Relaxed structures: YFe4P11Se

A second Se atom was put on P sites at different distances from the first, in Se-doped YFe4P12. All runs used one cell of 17 atoms, in which the atoms and the lattice relaxed.

YFe4P11Se (Cm), relaxed in r2SCAN:
{"group": "Cm", "cell": {"a": 11.032, "b": 7.811, "c": 7.812, "beta": 134.92}, "sites": [["Fe", "4b", 0.248, 0.2545, 0.9945], ["Fe", "4b", 0.2492, 0.2507, 0.4974], ["P", "2a", 0.15, 0.5, 0.7982], ["P", "2a", 0.166, 0.5, 0.5155], ["P", "2a", 0.3499, 0, 0.5131], ["P", "4b", 0.1472, 0.3514, 0.1453], ["P", "4b", 0.3494, 0.1514, 0.8464], ["P", "4b", 0.4992, 0.3506, 0.6477], ["P", "4b", 0.5, 0.3527, 0.3501], ["Se", "2a", 0.3469, 0, 0.1987], ["Y", "2a", 0.0013, 0, 0.0115]]}

YFe4P11Se (Cm), relaxed in PBEsol:
{"group": "Cm", "cell": {"a": 10.947, "b": 7.759, "c": 7.749, "beta": 134.92}, "sites": [["Fe", "4b", 0.252, 0.2495, 0.5031], ["Fe", "4b", 0.2533, 0.2542, 0.005], ["P", "2a", 0.1521, 0, 0.4858], ["P", "2a", 0.3347, 0.5, 0.4853], ["P", "2a", 0.35, 0.5, 0.1994], ["P", "4b", 0.002, 0.3506, 0.853], ["P", "4b", 0.0029, 0.3477, 0.1555], ["P", "4b", 0.1508, 0.3511, 0.6509], ["P", "4b", 0.3506, 0.1511, 0.3513], ["Se", "2a", 0.1496, 0, 0.8023], ["Y", "2a", 0.4906, 0.5, 0.9895]]}

YFe4P10Se2 (Imm2), close pair, relaxed in r2SCAN:
{"group": "Imm2", "cell": {"a": 7.823, "b": 7.905, "c": 7.955}, "sites": [["Fe", "8e", 0.2489, 0.2458, 0.2549], ["P", "4c", 0.1399, 0, 0.3231], ["P", "4d", 0, 0.3487, 0.1521], ["P", "4d", 0, 0.3539, 0.8575], ["P", "8e", 0.1488, 0.3521, 0.5024], ["Se", "4c", 0.1573, 0, 0.6569], ["Y", "2a", 0, 0, 0.9916]]}

YFe4P10Se2 (Imm2), close pair, relaxed in PBEsol:
{"group": "Imm2", "cell": {"a": 7.761, "b": 7.845, "c": 7.868}, "sites": [["Fe", "8e", 0.2495, 0.2463, 0.7448], ["P", "4c", 0.1419, 0, 0.6754], ["P", "4d", 0, 0.3472, 0.8454], ["P", "4d", 0, 0.353, 0.1447], ["P", "8e", 0.1502, 0.3505, 0.4975], ["Se", "4c", 0.1602, 0, 0.3458], ["Y", "2a", 0, 0, 0.0086]]}

YFe4P10Se2 (P1), far pair, relaxed in r2SCAN:
17
Lattice="-3.9656 3.9048 3.9423 3.9684 -3.9146 3.955 3.975 3.9239 -3.9522" pbc="T T T"
Y 3.95 3.919 -3.887
P 2.836 3.916 -1.168
P 2.528 1.101 -0.018
Se 5.283 1.123 -0.012
P 2.815 3.92 1.149
P 0.015 2.761 1.183
P 0.008 5.109 1.262
Fe -1.903 1.992 1.988
Fe 1.948 1.983 1.954
P 3.981 -1.273 2.745
P 1.172 0.005 2.766
Se 3.98 1.221 2.782
P 1.206 2.682 3.934
P -1.203 2.808 3.934
P 1.196 0.009 5.119
Fe -1.936 1.974 5.871
Fe 1.98 1.967 5.902

YFe4P10Se2 (P1), far pair, relaxed in PBEsol:
17
Lattice="-3.921 3.8947 3.8927 3.9251 -3.9007 3.9028 3.9305 3.9102 -3.8987" pbc="T T T"
Y 3.914 3.892 -3.864
P 2.783 3.914 -1.169
P 2.573 1.143 -0.015
Se 5.167 1.155 -0.006
P 2.758 3.917 1.146
P 0.011 2.732 1.151
P 0.009 5.104 1.248
Fe 5.892 -1.93 1.945
Fe 1.935 1.981 1.925
Fe -1.896 1.993 1.961
P 3.932 -1.312 2.747
P 1.18 0.015 2.709
Se 3.937 1.233 2.755
P 1.18 2.637 3.889
P -1.173 2.769 3.888
P 1.208 0.018 5.066
Fe -1.933 1.973 5.8
